Relaxed structures from a DFT study of atomic N adsorbed on Si(111), with one CH3 on each top Si atom

They can include metastable forms and reference structures, such as a clean host or a free molecule. Learned potentials proposed many of the starting structures, and made any amorphous part.

A slab (C9H36NSi54, net moment 1 μB), relaxed in r2SCAN+rVV10 with the first 27 atoms held:
100
Lattice="11.531 0 0 -5.7655 9.9862 0 0 0 28" pbc="T T F"
H 1.919 1.111 5
H 5.762 1.111 5
H 9.606 1.111 5
H -0.003 4.44 5
H 3.841 4.44 5
H 7.684 4.44 5
H -1.925 7.769 5
H 1.919 7.769 5
H 5.762 7.769 5
Si 1.922 1.11 6.495
Si 5.766 1.11 6.495
Si 9.609 1.11 6.495
Si 0 4.438 6.495
Si 3.844 4.438 6.495
Si 7.687 4.438 6.495
Si -1.922 7.767 6.495
Si 1.922 7.767 6.495
Si 5.766 7.767 6.495
Si 0 0 7.28
Si 3.844 0 7.28
Si 7.687 0 7.28
Si -1.922 3.329 7.28
Si 1.922 3.329 7.28
Si 5.766 3.329 7.28
Si -3.844 6.657 7.28
Si 0 6.657 7.28
Si 3.844 6.657 7.28
Si -1.923 3.342 9.637
Si 1.911 3.325 9.627
Si 5.758 3.294 9.596
Si -3.836 6.662 9.634
Si -0.007 6.677 9.632
Si 3.804 6.681 9.606
Si -5.755 9.983 9.637
Si -1.91 9.974 9.631
Si 7.727 0.03 9.665
Si 5.73 5.532 10.253
Si -0.007 2.218 10.421
Si 3.831 2.208 10.403
Si 1.903 5.545 10.403
Si -1.92 5.558 10.439
Si -3.835 8.876 10.439
Si 0.037 8.9 10.423
Si 7.688 2.269 10.472
Si 3.881 8.865 10.471
Si 5.551 5.075 12.481
Si 3.801 2.144 12.749
Si 1.848 5.558 12.748
Si -0.021 2.208 12.771
Si 7.679 2.432 12.841
Si -1.866 5.637 12.794
Si 4.024 8.746 12.838
Si -3.739 8.903 12.793
Si 0.139 8.964 12.771
Si 3.663 4.328 13.516
Si 1.897 1.103 13.569
Si 9.602 1.08 13.559
Si 5.804 1.202 13.571
Si -0.024 4.428 13.568
N 6.466 6.024 13.595
Si 2.012 7.762 13.569
Si -1.771 7.862 13.562
Si 7.733 4.782 13.784
Si 6.071 7.718 13.803
C 3.926 4.488 15.39
C 9.622 1.131 15.467
C 1.955 1.177 15.473
C 5.776 1.155 15.478
C 0.062 4.451 15.47
C -1.811 7.824 15.467
C 1.991 7.769 15.473
C 7.851 4.489 15.643
H 4.439 5.426 15.616
C 5.92 7.995 15.668
H 2.443 2.096 15.802
H 10.049 2.07 15.824
H 0.71 3.653 15.836
H 4.539 3.669 15.768
H 0.47 5.4 15.824
H -2.83 7.685 15.832
H 2.514 0.333 15.881
H 6.383 0.329 15.854
H 10.215 0.316 15.883
H 4.762 1.027 15.859
H 8.611 1.049 15.87
H 0.952 1.158 15.902
H 6.179 2.08 15.894
H 8.455 3.62 15.9
H -0.923 4.319 15.919
H 2.974 4.476 15.923
H -1.203 7.003 15.854
H 2.621 6.973 15.873
H 0.982 7.634 15.865
H 2.374 8.72 15.85
H -1.428 8.755 15.886
H 6.842 4.336 16.036
H 4.899 7.806 16.008
H 6.193 9.006 15.967
H 8.268 5.368 16.142
H 6.576 7.294 16.188

A slab (C9H36NSi54, net moment 1 μB), relaxed in r2SCAN+rVV10 with the first 27 atoms held:
100
Lattice="11.531 0 0 -5.7655 9.9862 0 0 0 28" pbc="T T F"
H 1.919 1.111 5
H 5.762 1.111 5
H 9.606 1.111 5
H -0.003 4.44 5
H 3.841 4.44 5
H 7.684 4.44 5
H -1.925 7.769 5
H 1.919 7.769 5
H 5.762 7.769 5
Si 1.922 1.11 6.495
Si 5.766 1.11 6.495
Si 9.609 1.11 6.495
Si 0 4.438 6.495
Si 3.844 4.438 6.495
Si 7.687 4.438 6.495
Si -1.922 7.767 6.495
Si 1.922 7.767 6.495
Si 5.766 7.767 6.495
Si 0 0 7.28
Si 3.844 0 7.28
Si 7.687 0 7.28
Si -1.922 3.329 7.28
Si 1.922 3.329 7.28
Si 5.766 3.329 7.28
Si -3.844 6.657 7.28
Si 0 6.657 7.28
Si 3.844 6.657 7.28
Si 7.692 0.009 9.631
Si -1.916 3.329 9.632
Si 1.924 3.322 9.628
Si 5.781 3.325 9.625
Si 3.827 6.643 9.604
Si -0.005 6.657 9.629
Si 7.682 6.662 9.64
Si -5.761 9.977 9.638
Si -1.921 9.984 9.638
Si 0.006 2.209 10.416
Si 3.86 2.226 10.404
Si 7.7 2.224 10.432
Si 1.908 5.537 10.416
Si 5.749 5.549 10.388
Si -1.926 5.551 10.419
Si 0.013 8.878 10.41
Si 3.842 8.855 10.383
Si -3.841 8.876 10.459
Si 3.946 2.276 12.745
Si 5.565 5.699 12.717
Si 3.869 8.576 12.707
Si 0.03 2.147 12.763
Si 7.762 2.255 12.781
Si 1.842 5.485 12.768
Si -1.946 5.57 12.771
Si 0.077 8.915 12.754
Si -3.597 9.009 12.813
N 5.102 7.353 13.172
Si 9.708 0.907 13.536
Si 7.589 4.576 13.537
Si 5.844 1.146 13.555
Si 2.053 1.224 13.556
Si -0.073 4.368 13.557
Si 3.805 4.448 13.551
Si 1.898 7.702 13.556
Si -1.776 7.776 13.581
Si 6.105 8.427 14.06
C 9.636 1.06 15.437
C 7.663 4.506 15.444
C 5.818 1.135 15.461
C 2.031 1.211 15.464
C -0.007 4.4 15.463
C 3.874 4.494 15.457
C -1.744 7.761 15.482
C 2.028 7.762 15.453
H 9.997 2.047 15.734
H 4.802 1.025 15.841
H 8.614 0.958 15.803
H 1.017 1.066 15.842
H 0.588 3.569 15.844
H 4.462 3.661 15.846
H 8.265 3.654 15.764
H 0.45 5.327 15.815
H 4.339 5.424 15.793
H -1.085 6.971 15.844
H 2.751 7.023 15.802
H 2.37 8.745 15.778
H 6.414 0.308 15.853
H 10.257 0.315 15.937
H 2.654 0.404 15.855
H 6.229 2.064 15.859
H 2.412 2.152 15.862
H -1.005 4.33 15.9
H 2.877 4.44 15.896
H 6.669 4.396 15.881
H 8.118 5.407 15.859
H -2.736 7.58 15.895
H 1.073 7.559 15.94
C 6.169 7.989 15.887
H -1.379 8.711 15.876
H 6.54 6.968 16.013
H 5.152 8.02 16.288
H -4.737 8.662 16.473

A slab (C9H36NSi54, net moment 1 μB), relaxed in r2SCAN+rVV10 with the first 27 atoms held:
100
Lattice="11.531 0 0 -5.7655 9.9862 0 0 0 28" pbc="T T F"
H 1.919 1.111 5
H 5.762 1.111 5
H 9.606 1.111 5
H -0.003 4.44 5
H 3.841 4.44 5
H 7.684 4.44 5
H -1.925 7.769 5
H 1.919 7.769 5
H 5.762 7.769 5
Si 1.922 1.11 6.495
Si 5.766 1.11 6.495
Si 9.609 1.11 6.495
Si 0 4.438 6.495
Si 3.844 4.438 6.495
Si 7.687 4.438 6.495
Si -1.922 7.767 6.495
Si 1.922 7.767 6.495
Si 5.766 7.767 6.495
Si 0 0 7.28
Si 3.844 0 7.28
Si 7.687 0 7.28
Si -1.922 3.329 7.28
Si 1.922 3.329 7.28
Si 5.766 3.329 7.28
Si -3.844 6.657 7.28
Si 0 6.657 7.28
Si 3.844 6.657 7.28
Si 7.702 0.008 9.63
Si -1.922 3.336 9.628
Si 1.918 3.317 9.62
Si -0.037 6.679 9.592
Si -5.757 9.982 9.624
Si -1.918 9.956 9.604
Si 5.757 3.342 9.656
Si 3.856 6.642 9.652
Si 7.635 6.629 9.663
Si 1.874 5.565 10.307
Si -0.004 2.214 10.403
Si 3.844 2.176 10.366
Si 7.688 2.231 10.416
Si -1.932 5.559 10.404
Si -3.836 8.865 10.402
Si 0.017 8.882 10.405
Si 3.857 8.871 10.407
Si 5.719 5.515 10.618
Si 1.779 5.607 12.613
Si 3.865 2.123 12.697
Si 0.015 2.219 12.75
Si -1.866 5.588 12.749
Si -3.756 8.942 12.745
Si 7.73 2.25 12.766
Si 0.066 8.897 12.756
Si 3.906 8.872 12.753
Si 3.644 4.375 13.02
Si 5.956 5.67 13.051
Si 9.627 1.101 13.549
Si 0.008 4.434 13.531
Si 1.986 7.756 13.528
Si 1.946 1.139 13.55
Si 5.82 1.127 13.555
Si 7.853 4.445 13.619
Si -1.859 7.804 13.55
Si 5.889 7.917 13.597
N 4.693 5.117 14.151
C 9.552 1.089 15.449
C 0.267 4.412 15.418
C 2.019 7.608 15.421
C 5.808 1.043 15.461
C 1.986 1.232 15.452
C 8.112 4.435 15.508
C 4.819 4.679 15.531
C -1.881 7.824 15.453
C 5.854 8.015 15.499
H 5.152 3.639 15.618
H 1.336 4.307 15.619
H -2.377 4.206 15.734
H 2.707 6.81 15.708
H 6.28 0.117 15.796
H 8.577 0.729 15.78
H 2.476 2.157 15.768
H 1.033 7.369 15.822
H -2.888 7.651 15.833
H -1.539 8.787 15.833
H 6.134 9.008 15.849
H 2.531 0.39 15.883
H 10.313 0.438 15.88
H 4.79 1.064 15.853
H 0.978 1.234 15.87
H 6.356 1.874 15.904
H 9.684 2.091 15.858
H -0.24 3.57 15.889
H -0.074 5.329 15.898
H 7.901 5.421 15.926
H -1.233 7.051 15.866
H 6.555 7.304 15.938
H 4.858 7.78 15.878
H 2.362 8.533 15.887
H 7.485 3.708 16.023
H 3.843 4.75 16.028
H 5.517 5.305 16.087
